Relaxed structures from a DFT study of these cases:
- Ni in place of one Ta atom in the top plane of the Ta(110) surface
- Ni in place of one Ta atom 2.2 Å below the Ta(110) surface
- Ni in place of one Ta atom 4.6 Å below the Ta(110) surface

They can include metastable forms, forms that only their symmetry keeps from distorting, and reference structures, such as a clean host or a free molecule. Many lattices were held, and may come from another functional. Learned potentials proposed many of the starting structures, and made any amorphous part.

A slab (1 Ni and 47 Ta atoms), relaxed in rev-vdW-DF2 with the first 16 atoms held:
48
Lattice="8.0841 0 0 -2.6947 7.6218 0 0 0 25.2" pbc="T T F"
Ta 4.042 0 5.5
Ta 6.737 0.953 5.5
Ta 1.347 1.906 5.5
Ta 4.042 2.858 5.5
Ta -1.347 3.811 5.5
Ta 1.347 4.764 5.5
Ta 4.042 5.716 5.5
Ta -1.347 6.669 5.5
Ta 0 0 7.834
Ta 2.695 0.953 7.834
Ta 5.389 1.906 7.834
Ta 0 2.858 7.834
Ta 2.695 3.811 7.834
Ta 5.389 4.764 7.834
Ta 0 5.716 7.834
Ta 2.695 6.669 7.834
Ta 4.041 0.003 10.146
Ta 4.045 5.716 10.146
Ta 6.735 0.951 10.15
Ta 1.345 1.909 10.154
Ta 4.043 2.86 10.156
Ta -1.344 3.81 10.155
Ta 1.35 4.768 10.151
Ta -1.347 6.67 10.156
Ta 0.007 0.009 12.497
Ta 2.689 0.962 12.497
Ta 5.395 1.915 12.497
Ta 0.002 2.862 12.524
Ta 2.694 3.809 12.496
Ta 5.399 4.762 12.497
Ta -0.002 5.715 12.497
Ta 2.697 6.673 12.479
Ta 4.035 0.014 14.835
Ta 6.719 0.929 14.82
Ta 4.045 2.864 14.82
Ta 1.372 4.799 14.82
Ta 4.057 5.714 14.835
Ta -1.344 6.675 14.82
Ta 1.355 1.908 14.864
Ta -1.348 3.82 14.865
Ni 0.005 2.865 16.816
Ta 0 0.036 17.029
Ta 5.423 1.918 17.028
Ta 2.67 3.812 17.029
Ta 0.008 5.694 17.029
Ta 2.734 0.935 17.063
Ta 5.358 4.795 17.064
Ta 2.699 6.676 17.095

A slab (1 Ni and 47 Ta atoms), relaxed in rev-vdW-DF2 with the first 16 atoms held:
48
Lattice="8.0841 0 0 -2.6947 7.6218 0 0 0 25.2" pbc="T T F"
Ta 4.042 0 5.5
Ta 6.737 0.953 5.5
Ta 1.347 1.906 5.5
Ta 4.042 2.858 5.5
Ta -1.347 3.811 5.5
Ta 1.347 4.764 5.5
Ta 4.042 5.716 5.5
Ta -1.347 6.669 5.5
Ta 0 0 7.834
Ta 2.695 0.953 7.834
Ta 5.389 1.906 7.834
Ta 0 2.858 7.834
Ta 2.695 3.811 7.834
Ta 5.389 4.764 7.834
Ta 0 5.716 7.834
Ta 2.695 6.669 7.834
Ta 4.042 5.717 10.135
Ta 4.04 0.002 10.156
Ta 6.742 0.963 10.153
Ta 1.347 1.906 10.151
Ta 4.037 2.848 10.153
Ta -1.345 3.809 10.156
Ta 1.34 4.756 10.153
Ta -1.339 6.677 10.153
Ta 2.679 0.964 12.497
Ta 5.39 1.906 12.495
Ta 0.016 2.847 12.497
Ta 2.701 3.82 12.468
Ta 5.396 4.76 12.485
Ta 0 5.717 12.495
Ta 2.689 6.674 12.485
Ta 5.384 7.614 12.468
Ni 1.348 1.905 14.712
Ta 6.778 0.973 14.807
Ta 4.001 2.838 14.807
Ta 6.713 3.828 14.777
Ta 1.342 4.718 14.807
Ta 4.042 5.716 14.806
Ta -1.342 6.715 14.807
Ta 1.371 7.605 14.777
Ta 2.636 0.994 16.919
Ta 0.058 2.817 16.919
Ta 5.389 1.905 17.022
Ta 5.409 4.749 17.02
Ta 0 5.716 17.022
Ta 2.675 6.683 17.02
Ta 2.721 3.848 17.061
Ta 5.364 7.585 17.061

A slab (1 Ni and 47 Ta atoms), relaxed in rev-vdW-DF2 with the first 16 atoms held:
48
Lattice="8.0841 0 0 -2.6947 7.6218 0 0 0 25.2" pbc="T T F"
Ta 4.042 0 5.5
Ta 6.737 0.953 5.5
Ta 1.347 1.906 5.5
Ta 4.042 2.858 5.5
Ta -1.347 3.811 5.5
Ta 1.347 4.764 5.5
Ta 4.042 5.716 5.5
Ta -1.347 6.669 5.5
Ta 0 0 7.834
Ta 2.695 0.953 7.834
Ta 5.389 1.906 7.834
Ta 0 2.858 7.834
Ta 2.695 3.811 7.834
Ta 5.389 4.764 7.834
Ta 0 5.716 7.834
Ta 2.695 6.669 7.834
Ta 1.347 1.904 10.144
Ta -1.343 3.817 10.127
Ta 4.041 5.715 10.145
Ta 1.342 7.614 10.127
Ta 6.72 0.963 10.165
Ta 4.057 2.846 10.165
Ta 1.354 4.757 10.15
Ta -1.355 6.673 10.15
Ta 2.723 0.973 12.451
Ni 5.389 1.904 12.468
Ta -0.031 2.835 12.451
Ta 2.67 3.826 12.453
Ta 5.378 4.727 12.451
Ta -0.001 5.715 12.46
Ta 2.704 6.703 12.451
Ta -2.672 7.603 12.453
Ta 6.72 0.961 14.741
Ta 4.056 2.845 14.741
Ta 1.346 1.903 14.751
Ta -1.346 3.813 14.766
Ta 1.352 4.757 14.757
Ta 4.04 5.714 14.751
Ta -1.355 6.671 14.757
Ta 1.342 7.614 14.767
Ta 2.697 0.953 16.989
Ta 5.387 1.902 16.984
Ta -0.006 2.852 16.988
Ta 2.686 3.812 16.984
Ta 5.386 4.755 16.988
Ta -0.002 5.713 17.014
Ta 2.694 6.671 16.989
Ta -2.69 7.614 16.984
